Relaxed structures: amorphous Ti51Ge49 oxide

A learned potential made each cell by melting and quenching, and DFT then relaxed it at 0 K.

A cell of the glass, with its volume free (Ge16O66Ti17), relaxed in r2SCAN+rVV10:
99
Lattice="10.8946 0 0 0 10.8946 0 0 0 10.8946" pbc="T T T"
Ge 9.943 1.549 0.037
Ge 1.963 2.928 0.149
O 4.666 8.986 0.23
O 0.962 6.961 0.344
O 3.525 2.212 0.666
O 6.67 5.719 0.74
Ge 4.106 10.603 0.663
O 9.592 10.85 0.724
O 3.888 6.261 0.81
Ti 10.453 9.258 0.847
O 5.552 0.679 0.984
Ge 10.487 6.079 0.985
O 6.77 2.871 1.154
O 9.828 2.665 1.404
O 9.494 7.46 1.491
O 1.731 3.332 1.892
O 2.987 0.006 2.027
Ti 6.923 4.534 2.121
O 0.113 5.341 2.447
O 0.606 9.144 2.43
Ge 4.166 6.556 2.51
Ti 6.587 1.439 2.713
Ti 3.045 2.147 2.732
O 8.362 5.336 2.743
O 7.549 8.752 2.65
O 5.253 5.142 2.923
O 0.373 0.782 3.027
O 4.8 2.26 3.022
O 4.712 8.143 2.953
Ti 10.009 2.027 3.066
Ti 8.397 7.192 3.077
O 8.35 1.297 3.236
O 2.592 6.215 3.185
Ti 1.606 10.313 3.267
Ti 1.525 4.763 3.392
O 5.975 10.834 3.499
O 6.757 3.246 3.712
Ti 6.162 9.036 3.792
O 3.103 3.668 3.891
O 0.179 3.27 4.101
O 6.736 7.031 4.244
O 2.585 1.196 4.322
Ti 5.081 3.713 4.364
O 9.538 7.568 4.422
O 2.216 9.603 4.844
O 4.378 5.656 5.311
O 1.378 5.179 5.36
O 7.462 9.329 5.422
O 4.946 9.166 5.479
Ge 9.112 8.756 5.614
O 10.302 10.061 5.586
Ge 6.013 6.385 5.697
O 4.675 2.643 5.804
O 9.439 4.481 5.848
Ge 3.146 1.828 5.854
Ti 0.093 3.567 5.894
O 6.616 4.744 5.945
Ge 2.8 5.875 6.172
Ti 3.334 9.25 6.201
O 10.336 1.875 6.32
O 2.728 7.568 6.464
O 1.908 2.844 6.608
O 3.319 0.402 6.943
Ge 8.042 4.291 6.867
Ti 10.502 0.258 7.008
O 6.336 7.373 7.019
Ti 6.24 9.326 7.113
O 6.643 0.186 7.217
O 7.701 2.646 7.22
O 9.275 8.064 7.22
O 3.04 5.075 7.705
O 0.208 3.995 7.999
O 4.52 9.266 7.981
O 9.12 10.687 8.137
O 1.07 10.799 8.079
Ge 2.006 3.82 8.33
O 8.477 5.203 8.306
Ti 7.537 1.298 8.366
O 0.269 6.609 8.53
Ge 2.571 0.626 8.608
Ge 8.779 8.948 8.662
O 7.074 9.058 8.832
Ge 10.138 5.268 8.893
O 2.809 2.329 8.957
O 2.651 7.979 9.228
O 6.062 1.652 9.38
O 5.227 6.867 9.356
Ge 4.323 8.36 9.5
O 8.869 1.901 9.64
Ti 0.961 7.884 9.711
O 3.397 10.798 9.924
O 9.77 8.408 9.957
O 1.848 4.362 10.064
O 5.009 4.082 10.178
O 0.786 1.695 10.535
O 9.87 5.015 10.624
Ge 5.208 5.739 10.664
O 0.926 9.548 10.689
Ti 5.417 2.424 10.828

A cell of the glass, with its volume free (Ge16O66Ti17), relaxed in r2SCAN+rVV10:
99
Lattice="10.9438 0 0 0 10.9438 0 0 0 10.9438" pbc="T T T"
O 7.734 1.458 0.005
Ti 10.489 7.848 0.303
Ti 8.975 10.753 0.274
O 9.03 8.895 0.427
Ti 3.23 0.716 0.47
O 1.81 1.928 0.567
O 5.112 0.738 0.696
O 2.511 7.269 0.704
O 10.614 0.184 1.032
Ti 0.127 2.311 1.12
O 3.72 3.576 1.366
O 6.423 8.38 1.531
O 6.554 3.494 1.61
Ti 7.599 2.011 1.813
O 4.949 6.091 1.793
O 10.148 6.678 1.796
O 0.488 8.695 1.78
O 2.526 10.621 1.791
O 9.222 2.457 2.032
O 0.451 4.045 1.997
O 7.855 0.058 2.052
Ge 5.131 4.368 2.108
Ge 3.354 6.763 2.178
Ge 0.849 10.422 2.335
Ge 10.208 5.145 2.642
Ti 7.401 9.349 2.68
O 0.643 1.203 2.956
O 3.437 8.273 3.079
O 2.614 5.527 3.162
O 8.611 4.916 3.299
O 8.888 8.53 3.334
Ti 10.577 8.046 3.465
O 5.25 4.227 3.853
O 0.439 9.639 3.925
O 6.176 9.746 3.878
O 0.177 6.002 3.991
O 5.156 1.409 4.082
Ti 1.672 4.264 4.143
O 2.885 3.026 4.519
O 0.039 3.272 4.468
Ge 0.043 1.532 4.574
Ge 4.623 2.931 4.821
Ge 3.774 8.401 4.782
O 9.471 0.744 5.012
O 7.716 2.823 4.953
Ge 8.286 4.48 4.978
Ge 5.551 10.907 4.999
O 5.033 7.299 5.2
O 4.074 10.02 5.412
O 10.159 7.609 5.459
O 6.978 5.437 5.564
O 2.339 7.789 5.609
O 1.28 0.945 5.656
O 1.475 4.916 5.903
Ge 10.929 5.949 5.887
O 7.471 8.477 5.924
Ge 8.2 1.475 6.007
O 6.818 0.389 6.147
O 9.552 4.892 6.107
Ti 6.431 6.972 6.265
O 5.046 2.955 6.502
Ge 9.018 8.245 6.671
Ge 1.783 7.979 7.243
Ti 1.986 0.704 7.254
O 0.547 6.74 7.447
O 3.827 0.481 7.506
O 8.826 1.973 7.533
O 9.765 9.517 7.511
O 1.478 9.687 7.492
O 2.526 2.621 7.575
O 3.355 5.343 7.699
O 8.454 6.886 7.661
Ti 1.835 4.248 7.93
O 5.728 6.816 7.933
Ti 4.471 2.034 8.017
O 0.02 3.883 8.052
O 0.737 0.853 8.562
O 2.836 7.684 8.641
O 6.062 1.449 8.762
Ti 9.617 3.052 8.817
Ti 10.923 10.156 8.78
Ti 4.313 6.287 8.868
O 8.422 4.404 9.114
Ge 8.595 6.122 9.247
O 9.465 0.007 9.563
O 1.983 4.368 9.8
O 3.824 2.213 9.864
O 10.1 6.571 10.006
O 0.737 8.881 10.033
O 4.669 4.952 10.071
O 7.319 6.813 10.221
O 6.861 9.982 10.179
O 3.097 10.321 10.165
Ge 6.238 0.693 10.29
O 4.625 7.944 10.251
Ti 2.759 8.557 10.327
O 10.265 2.629 10.508
Ge 3.43 3.777 10.575
Ti 6.366 8.253 10.705

A cell of the glass, with its volume free (Ge16O66Ti17), relaxed in r2SCAN+rVV10:
99
Lattice="10.5276 0 0 0 10.5276 0 0 0 10.5276" pbc="T T T"
O 7.232 2.392 0.197
Ti 4.018 6.872 0.246
O 5.001 8.498 0.188
O 5.602 0.26 0.335
Ti 0.728 3.316 0.373
O 4.806 3.436 0.482
O 1.173 1.558 0.583
Ti 10.14 0.452 1.043
O 2.979 10.324 1.084
Ti 7.23 6.727 1.444
O 9.51 2.464 1.537
O 3.154 5.616 1.512
O 5.557 6.013 1.478
O 1.699 7.921 1.496
Ge 4.588 9.835 1.542
O 8.211 0.357 1.915
Ge 7.725 2.079 1.886
O 9.894 9.163 1.902
Ti 4.803 4.374 1.986
O 7.171 8.373 2.134
O 0.939 3.89 2.242
O 6.268 3.091 2.471
O 8.381 5.808 2.552
O 5.135 0.616 2.671
O 4.256 8.482 2.667
Ge 0.64 8.253 2.859
Ge 8.313 9.394 2.968
O 0.164 0.912 3.101
Ti 2.258 5.136 3.054
O 3.52 3.873 3.224
O 0.538 6.5 3.222
Ti 10.198 2.77 3.324
O 8.214 2.459 3.654
O 2.637 1.257 4.029
O 5.864 4.929 4.025
Ti 9.389 6.027 3.996
O 1.584 9.213 3.978
O 9.361 8.21 4.084
Ge 4.318 0.984 4.152
O 3.114 6.639 4.202
Ge 6.65 3.259 4.253
O 9.86 4.341 4.313
O 7.355 10.018 4.286
Ge 3.99 8.258 4.388
Ge 1.151 0.389 4.611
O 5.312 2.233 4.924
O 5.699 7.734 4.923
O 0.449 2.23 5.035
O 1.673 4.925 5.057
O 4.58 9.977 5.071
Ge 6.257 6.117 5.262
O 8.006 5.93 5.393
O 10.137 10.307 5.605
O 7.122 3.471 5.94
Ti 2.083 6.64 5.887
Ti 6.622 9.53 5.853
Ge 0.823 3.667 5.994
O 0.278 7.181 5.951
O 3.14 8.241 6.024
Ge 9.707 8.604 5.986
O 1.842 0.092 6.358
O 7.983 8.486 6.424
O 6.919 0.722 6.477
O 2.182 3.16 6.916
O 9.985 4.23 6.936
O 5.805 5.682 6.896
O 4.247 1.211 7.01
Ti 5.978 2.091 7.013
Ti 3.577 10.049 7.046
Ti 8.255 4.66 7.082
O 2.893 5.87 7.306
O 5.398 9.247 7.45
Ti 0.237 0.231 7.568
O 9.514 1.478 7.674
O 10.069 9.028 7.809
Ge 4.424 5.296 7.916
O 8.46 6.238 7.939
O 4.46 3.54 8.086
O 7.461 3.391 8.233
Ge 2.785 2.716 8.481
O 1.561 1.25 8.62
O 6.152 1.206 8.76
O 3.321 9.817 8.827
Ti 8.729 7.639 8.996
Ti 8.65 2.242 9.159
O 7.452 9.07 9.206
Ti 5.824 9.649 9.219
O 4.835 5.994 9.449
O 3.672 1.694 9.722
O 9.821 3.439 9.732
O 2.014 3.779 9.742
O 2.609 7.309 9.706
O 10.278 7.244 9.898
Ge 2.395 0.367 10.05
O 9.211 0.67 10.115
O 0.876 9.797 10.133
Ge 5.458 1.96 10.257
O 7.788 6.768 10.331
Ge 1.186 8.061 10.367

A cell of the glass, with its volume free (Ge16O66Ti17), relaxed in r2SCAN+rVV10:
99
Lattice="10.8509 0 0 0 10.8509 0 0 0 10.8509" pbc="T T T"
O 1.922 9.827 0.016
O 2.369 7.209 0.059
Ge 9.293 8.064 0.068
Ti 0.548 3.074 0.275
O 4.435 4.405 0.32
O 6.341 10.488 0.273
O 10.151 0.855 0.597
O 9.632 3.669 0.568
Ti 5.551 1.144 0.803
O 5.028 7.093 0.835
O 7.089 4.843 0.923
O 3.737 0.986 1.143
O 9.543 6.551 1.101
Ti 1.607 8.376 1.147
Ge 8.774 4.945 1.293
Ge 5.477 5.434 1.277
O 10.301 8.904 1.353
O 1.363 2.911 1.897
Ge 10.309 10.661 2.034
O 6.362 1.644 2.327
O 3.125 8.435 2.255
O 1.168 10.16 2.511
O 1.055 7.091 2.556
Ti 4.876 7.771 2.603
O 6.2 8.987 2.599
O 9.195 5.139 3.011
O 5.315 5.826 3.028
O 8.862 10.494 3.056
O 3.75 3.788 3.214
Ti 10.086 6.967 3.158
O 10.705 1.157 3.37
Ge 2.171 3.137 3.392
O 8.499 7.822 3.372
Ti 7.57 9.29 3.804
Ge 6.08 1.367 4.015
Ti 2.137 7.908 4.007
Ti 1.23 0.097 4.191
O 4.756 0.232 4.206
O 8.849 2.86 4.205
O 0.113 8.37 4.316
O 4.096 7.955 4.371
O 2.316 1.618 4.487
O 1.195 4.062 4.469
O 7.397 0.47 4.743
Ti 9.189 1.185 4.678
O 6.06 2.981 4.683
Ti 4.849 4.302 4.67
Ge 9.129 4.54 4.767
O 10.225 6.069 4.867
O 2.393 9.625 4.902
O 6.215 8.959 5.104
O 2.073 6.575 5.164
Ti 4.341 9.642 5.279
O 7.667 5.163 5.458
O 10.76 10.665 5.485
Ti 0.948 5.263 5.8
O 8.504 9.039 5.794
Ge 10.245 8.995 5.792
O 3.752 3.404 5.859
O 5.225 5.46 6.071
O 10.142 4.123 6.249
Ge 2.97 1.928 6.262
O 9.304 1.528 6.467
O 3.777 0.397 6.618
Ti 6.859 8.648 6.838
Ti 6.724 5.254 7.009
O 4.886 9.115 7.005
O 1.565 2.173 7.219
O 0.01 8.15 7.153
Ge 9.559 2.933 7.455
O 1.511 4.965 7.461
O 7.055 7.011 7.493
O 5.965 1.316 7.836
O 7.993 3.703 7.767
Ti 4.918 10.679 8.145
O 6.922 9.776 8.329
Ge 1.575 3.519 8.516
O 2.323 8.561 8.506
O 5.907 4.233 8.579
Ge 0.604 8.827 8.677
O 10.841 10.497 8.749
Ti 6.897 2.468 8.828
O 10.654 3.086 8.795
O 3.35 3.261 8.753
O 4.031 6.152 8.894
O 8.555 1.511 9.126
O 3.839 0.458 9.383
Ge 4.362 4.506 9.399
Ti 3.541 7.707 9.606
O 4.993 8.889 9.614
Ge 9.604 0.316 9.823
O 10.675 7.769 9.844
Ge 6.758 9.158 10.054
O 1.459 1.692 10.206
O 1.418 4.306 10.224
O 8.677 9.722 10.251
O 6.108 2.348 10.436
O 7.556 7.656 10.594
Ge 2.656 0.552 10.683
